Relaxed point defects in YTaO4 (C2/c)

Each is one defect in a periodic cell, named by the atoms that it adds and removes. Nearby atoms may have rearranged, and its site needn't be the most stable one. Unless it was free, the lattice is the bulk crystal's, which may come from another functional.

One O vacancy (O39Ta10Y10, charge +2), loosely relaxed in r2SCAN:
59
Lattice="7.1906 5.4835 3.8354 7.1906 -5.4835 3.8354 3.0937 5.4835 -7.6791" pbc="T T T"
O 3.936 5.138 -6.563
O 5.507 3.196 -5.122
O 5.879 5.836 -4.906
Ta 4.106 4.392 -4.774
Y 7.59 4.07 -4.744
O 2.692 3.191 -4.493
O 10.939 7.722 -3.266
O 7.359 2.321 -3.213
Ta 9.425 6.69 -2.976
Ta 5.957 1.118 -2.946
Y 9.467 1.454 -2.873
O 7.618 5.194 -2.739
O 4.59 2.327 -2.575
O 11.573 2.368 -2.542
O 8.005 7.815 -2.532
O 9.931 5.779 -1.403
O 9.195 3.184 -1.289
O 6.106 0.365 -1.16
Y 7.799 -1.391 -1.113
Ta 14.793 4.321 -1
Ta 7.79 4.36 -0.996
Y 4.293 4.016 -0.921
O 12.917 5.792 -0.881
O 2.533 0.33 -0.791
O 9.518 0.391 -0.813
Y 11.286 3.935 -0.818
O 6.013 5.891 -0.767
O 6.393 3.213 -0.583
O 13.394 3.163 -0.586
O 4.072 2.337 0.694
O 11.01 2.273 0.707
O 14.975 5.172 0.729
O 8.105 5.256 0.692
O 7.571 -2.943 0.907
O 4.511 -0.314 0.861
O 7.782 -0.322 0.871
O 11.383 -0.335 0.899
Y 6.163 1.446 0.943
Y 9.746 6.909 0.901
Ta 2.663 1.133 0.982
Ta 9.611 1.053 1.003
Y 13.109 1.44 1.004
O 11.316 5.138 1.108
O 8.26 2.298 1.308
Ta 7.962 -1.412 2.412
O 9.499 -2.45 2.515
O 5.928 3.11 2.628
O 12.915 3.191 2.591
O 9.456 0.126 2.833
Y 8.058 4.036 2.869
Ta 11.522 4.405 2.911
O 6.407 0.229 3.035
O 10.153 3.159 3.234
O 6.61 -2.292 3.334
Ta 13.378 1.165 4.829
Y 9.932 1.523 4.827
O 11.555 -0.305 4.936
O 11.989 2.337 5.206
O 13.596 0.307 6.522

One Y vacancy (O40Ta10Y9, charge -3), loosely relaxed in r2SCAN:
59
Lattice="7.1906 5.4835 3.8354 7.1906 -5.4835 3.8354 3.0937 5.4835 -7.6791" pbc="T T T"
O 4.116 5.084 -6.576
O 5.518 3.166 -5.146
O 5.955 5.858 -4.917
Y 7.619 3.998 -4.769
Ta 4.129 4.387 -4.79
O 2.756 3.137 -4.499
O 10.856 7.792 -3.257
O 7.281 2.423 -3.168
O 11.243 5.151 -3.059
O 4.389 5.109 -2.995
Ta 6.059 1.118 -2.898
Ta 9.46 6.605 -2.887
O 7.68 5.151 -2.716
O 11.641 2.423 -2.604
O 4.573 2.246 -2.505
O 8.066 7.793 -2.517
O 6.129 0.361 -1.077
O 9.237 3.195 -1.079
O 9.669 5.839 -1.122
Y 7.852 -1.39 -0.988
Y 4.319 4.002 -0.966
Y 11.305 3.999 -1.005
Ta 14.795 4.387 -0.985
O 2.509 0.361 -0.854
Ta 7.838 4.334 -0.942
O 12.969 5.857 -0.858
O 5.972 5.84 -0.793
O 9.563 0.226 -0.734
O 6.403 3.196 -0.55
O 13.406 3.165 -0.629
O 4.065 2.247 0.575
O 11.105 2.28 0.632
O 4.497 -0.384 0.828
O 8.028 5.148 0.81
O 14.806 5.083 0.801
Ta 9.659 1.134 0.931
Y 9.7 6.91 0.937
Ta 2.578 1.119 0.967
Y 6.129 1.427 0.968
Y 13.173 1.44 0.971
O 7.802 -0.335 1.094
O 11.332 5.099 1.075
O 8.236 2.284 1.343
O 9.426 -2.286 2.454
O 12.918 3.196 2.541
O 5.884 3.138 2.566
O 9.858 0.356 2.698
Ta 7.991 -1.148 2.845
Y 7.978 4.092 2.892
Ta 11.51 4.387 2.869
O 6.593 -2.289 2.983
O 6.161 0.354 3.027
O 10.103 3.196 3.197
O 14.783 2.284 4.397
Ta 13.36 1.135 4.809
Y 9.847 1.441 4.769
O 11.441 -0.376 4.9
O 11.915 2.28 5.109
O 13.458 0.224 6.473

One Ta vacancy (O40Ta9Y10, charge -5), loosely relaxed in r2SCAN:
59
Lattice="7.1906 5.4835 3.8354 7.1906 -5.4835 3.8354 3.0937 5.4835 -7.6791" pbc="T T T"
O 4.047 5.298 -6.624
Ta 3.99 4.091 -5.091
O 6.107 5.984 -4.989
O 5.656 3.274 -4.944
Y 7.723 4.142 -4.762
O 2.562 3.079 -4.405
O 7.38 2.352 -3.214
O 11.506 5.122 -3.017
Ta 5.964 1.193 -2.89
Y 9.459 1.454 -2.885
O 7.852 8.275 -2.937
O 7.411 5.121 -2.751
O 11.07 8.277 -2.832
O 11.538 2.352 -2.555
O 4.502 2.281 -2.476
O 9.168 3.144 -1.377
O 6.099 0.344 -1.097
Y 7.76 -1.497 -1.01
O 9.493 0.239 -0.97
Y 4.318 4.043 -0.962
Y 11.197 4.142 -1.007
Ta 7.882 4.482 -1.029
O 9.479 5.642 -0.867
O 2.538 0.344 -0.828
O 13.265 3.273 -0.826
O 12.809 5.986 -0.781
Ta 14.932 4.087 -0.678
O 6.468 3.207 -0.615
O 11.086 2.22 0.502
O 4.133 2.28 0.552
O 11.366 -0.482 0.658
O 4.508 -0.376 0.805
Ta 9.761 0.927 0.87
Y 6.277 1.429 0.945
Y 13.242 1.5 0.873
O 7.774 5.097 0.906
O 14.871 5.298 0.853
O 8.051 -0.387 1.002
Ta 2.669 1.194 0.965
Y 9.549 6.912 0.966
O 11.319 5.11 1.104
O 8.406 2.215 1.304
O 9.357 -2.276 2.524
O 6.077 3.077 2.48
O 12.867 3.167 2.52
O 9.947 0.374 2.737
O 6.346 0.157 2.776
Ta 7.944 -0.999 2.939
Y 8.067 3.987 2.919
Ta 11.508 4.395 2.872
O 13.067 0.375 3.009
O 10.151 3.166 3.224
O 6.659 -2.34 3.286
O 14.61 2.215 4.44
Ta 13.255 0.926 4.875
Y 9.774 1.499 4.872
O 11.65 -0.483 5.089
O 11.929 2.219 5.245
O 13.523 0.238 6.716

One Ta vacancy (O40Ta9Y10, charge -4, atomic moments summing to 0.8 μB), loosely relaxed in r2SCAN:
59
Lattice="7.1906 5.4835 3.8354 7.1906 -5.4835 3.8354 3.0937 5.4835 -7.6791" pbc="T T T"
O 4.041 5.26 -6.62
O 5.628 3.268 -5.036
Ta 4.001 4.173 -4.997
O 6.083 5.961 -4.983
Y 7.713 4.128 -4.769
O 2.586 3.098 -4.414
O 7.366 2.333 -3.232
O 4.218 5.016 -3.174
O 11.516 5.103 -3.023
Ta 5.964 1.165 -2.885
Y 9.46 1.448 -2.885
O 7.898 8.244 -2.908
O 11.014 8.243 -2.859
O 7.401 5.103 -2.746
O 4.518 2.287 -2.499
O 11.553 2.335 -2.535
O 9.17 3.126 -1.373
O 6.107 0.337 -1.087
Y 7.771 -1.466 -0.982
Y 4.318 4.026 -0.964
Y 11.206 4.128 -1
Ta 7.89 4.464 -1.03
O 9.513 0.261 -0.947
O 9.489 5.626 -0.867
O 2.531 0.337 -0.839
Ta 14.92 4.175 -0.779
O 12.834 5.963 -0.788
O 13.294 3.269 -0.732
O 6.46 3.211 -0.603
O 11.082 2.23 0.526
O 4.118 2.288 0.577
O 4.491 -0.369 0.799
O 14.878 5.258 0.848
Ta 9.726 0.976 0.898
Y 13.216 1.46 0.888
O 7.769 5.11 0.895
O 8.059 -0.374 1.015
Ta 2.669 1.165 0.959
Y 6.246 1.427 0.954
Y 9.581 6.91 0.956
O 11.336 5.115 1.11
O 8.377 2.242 1.309
O 9.366 -2.273 2.515
O 6.049 3.097 2.49
O 12.886 3.166 2.508
O 9.969 0.383 2.729
O 6.336 0.141 2.775
Ta 7.937 -1.019 2.94
Y 8.056 4.016 2.893
Ta 11.509 4.38 2.872
O 13.047 0.384 3.017
O 10.133 3.166 3.235
O 6.657 -2.358 3.284
O 14.64 2.244 4.436
Ta 13.291 0.978 4.847
Y 9.795 1.463 4.857
O 11.607 -0.468 5.082
O 11.934 2.228 5.22
O 13.505 0.261 6.691

One Ta vacancy (O40Ta9Y10, charge -6, atomic moments summing to 0.7 μB), loosely relaxed in r2SCAN:
59
Lattice="7.1906 5.4835 3.8354 7.1906 -5.4835 3.8354 3.0937 5.4835 -7.6791" pbc="T T T"
O 4.139 5.324 -6.63
Ta 3.913 4.082 -5.12
O 5.641 3.313 -5.01
O 6.196 6.045 -4.971
Y 7.694 4.143 -4.76
O 2.53 3.036 -4.376
O 7.373 2.358 -3.235
O 11.509 5.11 -3.034
Ta 5.945 1.206 -2.912
Y 9.459 1.437 -2.885
O 7.838 8.215 -2.905
O 11.082 8.218 -2.862
O 7.409 5.109 -2.736
O 4.486 2.294 -2.463
O 11.545 2.359 -2.533
O 9.174 3.135 -1.386
Y 7.784 -1.499 -1.063
O 6.056 0.368 -1.099
O 9.482 0.237 -0.985
Y 4.317 4.04 -0.963
Y 11.225 4.143 -1.009
Ta 7.894 4.471 -1.022
O 9.481 5.63 -0.862
O 2.582 0.369 -0.826
O 13.279 3.312 -0.759
O 12.721 6.047 -0.8
O 6.472 3.205 -0.62
Ta 15.008 4.08 -0.649
O 11.08 2.216 0.494
O 4.149 2.295 0.54
O 11.355 -0.482 0.64
O 4.512 -0.374 0.815
Ta 9.762 0.918 0.867
Y 6.28 1.415 0.934
Y 13.234 1.51 0.886
O 7.77 5.084 0.915
O 14.781 5.324 0.859
O 8.057 -0.4 0.994
Ta 2.689 1.207 0.987
Y 9.545 6.898 0.976
O 11.313 5.11 1.094
O 8.413 2.204 1.284
O 9.354 -2.278 2.53
O 6.108 3.034 2.452
O 12.864 3.182 2.529
O 9.961 0.376 2.731
O 6.343 0.145 2.769
Ta 7.932 -1.012 2.931
Ta 11.508 4.419 2.872
O 13.056 0.375 3.015
Y 8.042 3.985 2.972
O 10.153 3.182 3.216
O 6.652 -2.349 3.296
O 14.602 2.204 4.46
Ta 13.253 0.918 4.878
Y 9.78 1.51 4.859
O 11.663 -0.484 5.106
O 11.934 2.215 5.253
O 13.538 0.237 6.73

One interstitial O atom (O41Ta10Y10, charge -2), loosely relaxed in r2SCAN:
61
Lattice="7.1906 5.4835 3.8354 7.1906 -5.4835 3.8354 3.0937 5.4835 -7.6791" pbc="T T T"
O 3.863 5.189 -6.547
O 5.495 3.187 -5.084
O 5.926 5.822 -4.996
Y 7.593 4.093 -4.856
Ta 4.138 4.43 -4.777
O 2.783 3.191 -4.418
O 7.369 2.334 -3.267
O 10.791 7.771 -3.242
O 11.175 5.133 -3.045
Ta 6.023 1.127 -2.871
Ta 9.418 6.574 -2.911
Y 9.479 1.486 -2.834
O 7.605 5.163 -2.763
O 11.599 2.366 -2.669
O 8.076 7.808 -2.553
O 4.571 2.227 -2.479
O 9.173 3.24 -1.386
O 6.402 0.482 -1.133
O 9.604 5.841 -1.092
Y 7.928 -1.365 -0.956
Y 11.312 4.064 -1.018
Ta 7.799 4.428 -0.972
Ta 14.8 4.406 -0.997
Y 4.301 4.036 -0.947
O 2.34 0.443 -0.846
O 6.074 5.843 -0.799
O 12.964 5.821 -0.816
O 9.515 0.346 -0.744
O 13.434 3.204 -0.655
O 6.421 3.223 -0.602
O 11.113 2.188 0.044
O 4.099 2.296 0.591
O 4.558 -0.348 0.689
O 7.981 5.163 0.826
O 15.044 5.155 0.768
O 11.532 -0.344 0.874
Ta 2.676 1.121 0.894
Y 6.22 1.431 0.915
Y 13.07 1.547 1.017
Y 9.677 6.894 0.964
O 7.791 -0.348 1.117
Ta 9.827 1.19 1.066
O 11.298 4.949 1.219
O 8.378 2.337 1.358
O 11.118 2.045 2.388
O 9.425 -2.346 2.491
O 5.905 3.22 2.47
O 13.156 3.279 2.566
Ta 8.027 -1.154 2.841
O 9.701 0.155 2.785
Ta 11.461 4.031 2.907
Y 7.942 4.119 2.905
O 6.115 0.371 2.976
O 6.57 -2.301 3.204
O 9.824 3.491 3.713
O 14.807 2.334 4.491
Y 9.851 1.482 4.681
Ta 13.38 1.183 4.78
O 11.53 -0.289 4.907
O 11.962 2.39 5.049
O 13.503 0.412 6.55

One interstitial Y atom (O40Ta10Y11, charge +3), loosely relaxed in r2SCAN:
61
Lattice="7.1906 5.4835 3.8354 7.1906 -5.4835 3.8354 3.0937 5.4835 -7.6791" pbc="T T T"
O 4.02 5.133 -6.562
O 5.525 3.125 -5.067
O 5.959 5.752 -4.985
Y 7.644 3.988 -4.852
Ta 4.123 4.35 -4.778
O 2.719 3.163 -4.492
O 7.403 2.31 -3.25
Y 6.168 6.867 -3.17
O 10.846 7.774 -3.204
O 11.252 5.103 -3.008
Ta 5.999 1.146 -2.901
Y 9.458 1.428 -2.885
Ta 9.459 6.553 -2.886
O 7.667 5.104 -2.763
O 4.587 2.33 -2.558
O 8.072 7.774 -2.567
O 11.513 2.309 -2.521
O 9.199 3.107 -1.22
O 6.091 0.409 -1.097
O 9.606 5.785 -1.108
Y 7.802 -1.464 -1.017
Y 4.317 3.912 -0.965
Ta 7.836 4.359 -0.96
Ta 14.796 4.35 -0.994
O 9.441 0.271 -0.93
Y 11.276 3.988 -0.92
O 2.543 0.408 -0.83
O 12.961 5.753 -0.788
O 6.091 5.918 -0.79
O 13.394 3.125 -0.708
O 6.416 3.207 -0.629
O 4.046 2.329 0.629
O 11.025 2.188 0.716
O 11.459 -0.337 0.83
Ta 9.456 1.062 0.804
O 7.967 5.146 0.849
O 14.898 5.135 0.79
O 4.527 -0.241 0.864
Y 9.703 6.97 0.906
Ta 2.633 1.147 0.974
Y 6.121 1.487 1.002
O 11.299 5.244 1.041
O 7.856 -0.338 1.058
O 8.218 2.342 1.271
O 12.818 3.332 2.436
O 9.409 -2.277 2.534
O 5.916 3.163 2.564
O 9.734 0.434 2.696
Ta 7.989 -1.124 2.867
Y 11.507 1.682 2.87
Y 8.023 4.018 2.924
Ta 11.508 4.703 2.87
O 6.219 0.301 3.015
O 6.627 -2.377 3.127
O 10.198 3.333 3.304
O 14.795 2.342 4.473
O 11.559 -0.337 4.912
Ta 13.557 1.06 4.939
O 11.988 2.188 5.026
Y 9.658 1.383 5.074
O 13.573 0.271 6.674

One interstitial Y atom (O40Ta10Y11, charge +2, atomic moments summing to 0.9 μB), loosely relaxed in r2SCAN:
61
Lattice="7.1906 5.4835 3.8354 7.1906 -5.4835 3.8354 3.0937 5.4835 -7.6791" pbc="T T T"
O 4.016 5.13 -6.562
O 5.502 3.154 -5.056
O 5.941 5.763 -4.963
Y 7.637 3.983 -4.847
Ta 4.113 4.39 -4.748
O 2.731 3.177 -4.466
O 7.392 2.302 -3.244
O 10.822 7.782 -3.23
O 11.219 5.102 -3.002
Ta 5.997 1.125 -2.902
Y 9.459 1.436 -2.886
Ta 9.459 6.539 -2.886
O 7.699 5.102 -2.772
O 4.584 2.307 -2.553
O 11.525 2.301 -2.527
O 8.094 7.781 -2.543
O 9.199 3.12 -1.235
O 6.099 0.398 -1.101
O 9.611 5.795 -1.093
Y 7.811 -1.457 -1.009
Y 4.317 3.873 -0.964
Ta 7.836 4.378 -0.951
Ta 14.805 4.39 -1.023
O 9.483 0.278 -0.915
Y 11.282 3.984 -0.926
O 2.536 0.397 -0.828
O 12.979 5.763 -0.808
O 6.174 5.892 -0.814
O 13.417 3.153 -0.717
O 6.425 3.202 -0.622
O 4.049 2.307 0.625
Y 13.355 1.426 0.702
O 11.058 2.207 0.673
Ta 9.477 1.09 0.833
O 14.903 5.131 0.79
O 4.508 -0.265 0.86
O 11.453 -0.323 0.886
O 7.997 5.154 0.863
Y 9.691 6.954 0.915
O 7.827 -0.33 1.044
Ta 2.636 1.124 0.973
Y 6.133 1.47 0.992
O 11.317 5.219 1.046
O 8.214 2.356 1.29
O 9.4 -2.281 2.528
O 5.903 3.178 2.536
O 12.834 3.299 2.482
O 9.651 0.409 2.722
Ta 7.99 -1.106 2.856
Y 11.508 1.577 2.87
Y 8.014 4.027 2.915
Ta 11.508 4.639 2.871
O 6.213 0.311 3
O 6.627 -2.364 3.142
O 10.182 3.299 3.259
O 14.799 2.356 4.454
O 11.564 -0.322 4.856
Ta 13.536 1.089 4.91
Y 9.658 1.426 5.042
O 11.955 2.207 5.069
O 13.534 0.279 6.658

One interstitial Ta atom (O40Ta11Y10, charge +5), loosely relaxed in r2SCAN:
61
Lattice="7.1906 5.4835 3.8354 7.1906 -5.4835 3.8354 3.0937 5.4835 -7.6791" pbc="T T T"
O 3.995 5.267 -6.552
O 5.504 3.057 -5.087
O 5.998 5.7 -5.109
Y 7.594 3.981 -4.856
Ta 4.085 4.266 -4.86
O 2.639 3.13 -4.569
O 7.366 2.339 -3.233
Y 6.162 6.769 -3.219
O 10.888 7.84 -3.196
Ta 5.951 1.178 -2.963
O 11.281 5.125 -3.023
Y 9.348 1.388 -2.885
Ta 9.463 6.661 -2.868
O 7.59 5.088 -2.73
O 4.544 2.363 -2.592
O 11.335 2.506 -2.64
O 8.002 7.818 -2.626
O 9.252 3.059 -1.162
O 6.168 0.571 -1.127
O 13.394 2.913 -1.071
O 9.603 5.795 -1.128
Y 7.758 -1.4 -0.97
Y 4.35 4.053 -1.035
Ta 7.896 4.297 -1.002
Ta 14.802 4.252 -0.977
O 9.411 0.293 -0.887
Y 11.281 4.056 -0.867
Ta 4.281 -0.186 -0.768
O 2.363 0.506 -0.773
O 12.979 5.65 -0.804
O 6.396 3.31 -0.574
O 4.16 1.744 0.286
O 11.41 -0.377 0.696
O 11.187 2.223 0.84
O 14.872 5.103 0.781
O 7.848 5.213 0.754
O 5.078 -0.623 0.874
Ta 9.572 1.023 0.864
Y 9.629 7.028 0.893
Ta 2.432 1.308 1.066
Y 6.282 1.455 1.082
O 11.288 5.301 1.11
O 8.038 -0.283 1.24
O 8.382 2.369 1.313
O 12.815 3.55 2.393
O 9.441 -2.194 2.602
O 5.956 3.105 2.572
O 10.175 0.746 2.782
Ta 11.556 2.277 2.849
O 12.929 0.745 2.92
Y 8.021 4.088 2.89
Ta 7.885 -1.238 2.973
O 6.51 -2.479 3.067
O 6.223 0.284 3.109
O 10.273 3.61 3.291
O 14.678 2.359 4.479
O 11.831 2.147 4.847
O 11.631 -0.478 4.945
Ta 13.465 1.02 4.88
Y 9.688 1.276 5.03
O 13.504 0.259 6.632

One interstitial Ta atom (O40Ta11Y10, charge +4, atomic moments summing to 0.8 μB), loosely relaxed in r2SCAN:
61
Lattice="7.1906 5.4835 3.8354 7.1906 -5.4835 3.8354 3.0937 5.4835 -7.6791" pbc="T T T"
O 3.989 5.268 -6.561
O 5.482 3.081 -5.08
O 5.985 5.708 -5.098
Y 7.589 3.973 -4.853
Ta 4.066 4.288 -4.855
O 2.623 3.152 -4.549
O 7.356 2.331 -3.231
Y 6.122 6.782 -3.198
O 10.865 7.858 -3.184
Ta 5.945 1.163 -2.954
O 11.289 5.14 -3.028
Y 9.351 1.393 -2.905
Ta 9.442 6.668 -2.874
O 7.631 5.098 -2.756
O 4.544 2.362 -2.598
O 11.347 2.493 -2.616
O 7.986 7.821 -2.61
O 9.241 3.088 -1.173
O 6.156 0.549 -1.124
O 13.406 2.934 -1.062
O 9.608 5.818 -1.133
Y 7.748 -1.384 -0.953
Y 4.347 4.019 -1.038
Ta 7.888 4.324 -1.003
Ta 14.818 4.273 -0.986
O 9.425 0.323 -0.881
Y 11.288 4.054 -0.868
Ta 4.256 -0.281 -0.785
O 2.37 0.49 -0.773
O 12.992 5.664 -0.816
O 6.413 3.297 -0.575
O 4.15 1.775 0.28
O 11.416 -0.38 0.705
O 11.178 2.245 0.794
O 14.869 5.1 0.791
O 7.906 5.198 0.776
O 5.042 -0.595 0.894
Ta 9.61 1.076 0.87
Y 9.615 7.029 0.899
Ta 2.45 1.308 1.065
Y 6.272 1.451 1.061
O 11.299 5.321 1.087
O 8.031 -0.277 1.22
O 8.366 2.362 1.333
O 12.8 3.556 2.427
O 9.427 -2.201 2.592
O 5.949 3.099 2.57
O 10.193 0.723 2.786
O 13.017 0.595 2.872
Ta 11.642 2.179 2.922
Y 8.03 4.087 2.883
Ta 7.891 -1.204 2.959
O 6.522 -2.43 3.117
O 6.238 0.309 3.092
O 10.273 3.577 3.233
O 14.653 2.345 4.457
Ta 13.443 0.986 4.823
O 11.63 -0.49 4.919
O 11.811 2.148 4.947
Y 9.67 1.319 5.031
O 13.478 0.248 6.624

O in place of one Y atom (O41Ta10Y9, charge +1), loosely relaxed in r2SCAN:
60
Lattice="7.1906 5.4835 3.8354 7.1906 -5.4835 3.8354 3.0937 5.4835 -7.6791" pbc="T T T"
O 4.156 5.069 -6.554
O 5.583 3.152 -5.01
O 5.939 5.881 -4.938
Y 7.614 4.122 -4.841
Ta 4.157 4.388 -4.76
O 2.793 3.105 -4.478
O 10.842 7.769 -3.205
O 11.198 5.13 -3.056
O 7.427 2.372 -3.007
Ta 5.866 0.874 -2.87
Ta 9.457 6.553 -2.887
O 7.596 5.194 -2.761
O 11.598 2.42 -2.659
O 4.661 2.274 -2.533
O 8.091 7.782 -2.522
O 8.621 2.038 -2.388
O 9.019 3.083 -1.623
O 6.13 0.298 -1.057
Y 11.352 3.963 -1.071
O 9.551 5.631 -1.101
Y 7.859 -1.439 -0.991
Ta 14.833 4.395 -1.013
O 2.57 0.317 -0.86
Y 4.292 4.015 -0.948
Ta 7.626 4.622 -0.891
O 12.931 5.8 -0.896
O 6.085 5.862 -0.753
O 9.578 0.185 -0.731
O 13.426 3.166 -0.679
O 6.45 3.215 -0.61
O 11.013 2.321 0.515
O 4.075 2.271 0.581
O 4.508 -0.374 0.829
O 14.755 5.117 0.787
O 11.567 -0.326 0.866
Ta 2.579 1.131 0.949
Y 13.153 1.497 0.92
O 8 5.193 0.896
Ta 9.663 1.073 0.973
Y 6.16 1.448 0.958
Y 9.685 6.922 0.955
O 7.865 -0.313 1.111
O 11.443 5.122 1.078
O 8.289 2.331 1.204
O 9.432 -2.32 2.469
O 5.927 3.165 2.536
O 12.887 3.159 2.533
O 9.857 0.329 2.748
Ta 7.987 -1.177 2.85
O 6.556 -2.307 2.928
Y 7.988 4.085 2.935
Ta 11.485 4.335 2.931
O 6.171 0.366 3.014
O 10.08 3.145 3.184
O 14.793 2.307 4.419
Y 9.831 1.434 4.776
O 11.539 -0.308 4.898
Ta 13.345 1.227 4.937
O 11.879 2.349 5.099
O 13.436 0.292 6.576

O in place of one Y atom (O41Ta10Y9, charge -1), loosely relaxed in r2SCAN:
60
Lattice="7.1906 5.4835 3.8354 7.1906 -5.4835 3.8354 3.0937 5.4835 -7.6791" pbc="T T T"
O 4.172 5.025 -6.556
O 5.585 3.136 -4.999
O 5.951 5.872 -4.928
Y 7.624 4.084 -4.815
Ta 4.162 4.374 -4.756
O 2.807 3.088 -4.494
O 10.856 7.758 -3.239
O 7.4 2.382 -3.131
O 11.206 5.121 -3.067
Ta 5.928 0.974 -2.878
Ta 9.453 6.576 -2.892
O 7.566 5.232 -2.753
O 11.618 2.403 -2.642
O 4.626 2.265 -2.497
O 8.09 7.805 -2.528
O 8.527 2 -2.247
O 9.014 3.22 -1.599
O 6.115 0.333 -1.073
Y 11.312 3.956 -1.066
O 9.575 5.691 -1.121
Y 7.886 -1.419 -0.992
Ta 14.817 4.381 -0.992
O 2.555 0.333 -0.863
Y 4.293 4.014 -0.934
Ta 7.66 4.579 -0.909
O 12.908 5.826 -0.869
O 9.599 0.173 -0.714
O 13.403 3.174 -0.66
O 6.056 5.865 -0.728
O 6.434 3.228 -0.591
O 11.024 2.314 0.53
O 4.08 2.254 0.579
O 4.507 -0.383 0.828
O 14.767 5.105 0.794
O 11.59 -0.344 0.877
Y 13.151 1.495 0.94
O 8.057 5.159 0.865
Y 9.703 6.915 0.944
Ta 2.588 1.116 0.955
Ta 9.668 1.077 0.957
Y 6.159 1.444 0.961
O 7.828 -0.328 1.104
O 11.425 5.13 1.071
O 8.272 2.296 1.247
O 9.436 -2.307 2.455
O 5.912 3.152 2.549
O 12.909 3.184 2.536
O 9.855 0.332 2.74
Ta 7.988 -1.182 2.836
O 6.573 -2.331 2.874
Y 7.992 4.075 2.917
Ta 11.499 4.359 2.9
O 6.155 0.354 3.025
O 10.094 3.165 3.181
O 14.819 2.29 4.387
Y 9.836 1.44 4.782
O 11.478 -0.333 4.921
Ta 13.356 1.237 4.921
O 11.873 2.333 5.092
O 13.463 0.261 6.527

O in place of one Y atom (O41Ta10Y9, charge -3), loosely relaxed in r2SCAN:
60
Lattice="7.1906 5.4835 3.8354 7.1906 -5.4835 3.8354 3.0937 5.4835 -7.6791" pbc="T T T"
O 4.101 5.134 -6.589
O 5.517 3.217 -5.229
Y 7.646 4.115 -4.869
O 5.962 5.887 -4.942
Ta 4.138 4.413 -4.81
O 2.785 3.146 -4.478
O 6.922 2.716 -3.31
O 10.863 7.806 -3.254
O 11.26 5.171 -3.057
O 4.444 5.094 -3.008
Ta 6.043 1.006 -2.852
Ta 9.483 6.597 -2.874
O 11.63 2.457 -2.669
O 7.756 5.153 -2.709
O 7.85 1.766 -2.614
O 8.083 7.761 -2.484
O 4.577 2.173 -2.438
O 9.715 5.855 -1.096
Y 7.866 -1.426 -0.955
O 6.112 0.271 -1.022
O 9.282 3.246 -0.978
Y 4.353 4.001 -0.984
Y 11.334 3.995 -1.023
Ta 14.796 4.346 -1.011
O 2.54 0.356 -0.866
Ta 7.866 4.37 -0.911
O 13.03 5.854 -0.855
O 6.014 5.835 -0.789
O 9.57 0.229 -0.716
O 13.404 3.11 -0.705
O 6.443 3.204 -0.553
O 4.086 2.257 0.567
O 11.137 2.277 0.643
O 4.49 -0.366 0.813
O 14.736 4.865 0.815
O 8.035 5.175 0.843
Ta 2.579 1.15 0.942
Ta 9.671 1.157 0.936
Y 9.714 6.918 0.946
Y 6.16 1.439 0.957
Y 13.194 1.432 0.971
O 7.816 -0.334 1.115
O 11.441 5.084 1.066
O 8.245 2.293 1.359
O 9.448 -2.283 2.452
O 5.907 3.126 2.552
O 12.922 3.143 2.571
O 9.886 0.36 2.686
Ta 8.012 -1.154 2.858
Y 7.983 4.104 2.914
Ta 11.537 4.362 2.872
O 6.58 -2.258 3.002
O 6.174 0.386 3.017
O 10.105 3.195 3.194
O 14.79 2.287 4.434
Ta 13.358 1.13 4.822
Y 9.864 1.454 4.764
O 11.451 -0.368 4.875
O 11.93 2.301 5.106
O 13.427 0.222 6.489

O in place of one Y atom (O41Ta10Y9, charge -5), loosely relaxed in r2SCAN:
60
Lattice="7.1906 5.4835 3.8354 7.1906 -5.4835 3.8354 3.0937 5.4835 -7.6791" pbc="T T T"
O 4.132 5.011 -6.587
O 5.596 3.138 -5.144
O 5.969 5.867 -4.949
Ta 4.223 4.354 -4.762
Y 7.746 3.908 -4.608
O 2.835 3.142 -4.448
O 11.448 5.141 -3.174
O 10.779 7.643 -3.237
O 7.331 2.306 -3.143
O 4.581 5.006 -3.004
Ta 6.048 1.04 -2.895
Ta 9.437 6.333 -2.857
O 11.587 2.333 -2.654
O 7.355 5.242 -2.659
O 9.317 4.158 -2.576
O 4.612 2.209 -2.484
O 8.137 7.688 -2.512
O 6.141 0.318 -1.071
Y 11.176 3.91 -1.133
Y 7.95 -1.449 -1.039
Y 4.368 4.041 -0.99
Ta 7.95 4.274 -1.001
Ta 14.7 4.348 -1.04
O 9.759 5.848 -0.994
O 2.495 0.311 -0.872
O 12.934 5.844 -0.858
O 9.631 0.212 -0.719
O 13.332 3.131 -0.663
O 6.453 3.201 -0.599
O 9.196 2.928 -0.516
O 4.039 2.201 0.515
O 11.168 2.26 0.713
O 4.481 -0.437 0.825
Ta 9.563 1.307 0.835
O 14.78 5.008 0.78
O 8.029 5.114 0.782
Ta 2.572 1.06 0.946
O 7.801 -0.347 1.009
Y 6.071 1.378 0.96
Y 13.18 1.455 1.004
Y 9.757 6.876 0.964
O 11.381 5.056 1.095
O 8.046 2.195 1.57
O 9.475 -2.262 2.414
O 9.892 0.404 2.536
O 5.781 3.102 2.522
O 12.97 3.177 2.603
O 6.709 -2.432 2.661
Ta 8.027 -1.142 2.749
Y 7.884 4.018 2.901
Ta 11.516 4.326 2.878
O 6.154 0.228 2.97
O 13.058 0.41 3.179
O 10.067 3.172 3.172
O 14.924 2.254 4.269
Y 9.828 1.41 4.712
Ta 13.447 1.236 4.841
O 11.24 -0.49 4.877
O 11.892 2.236 5.107
O 13.411 0.174 6.424
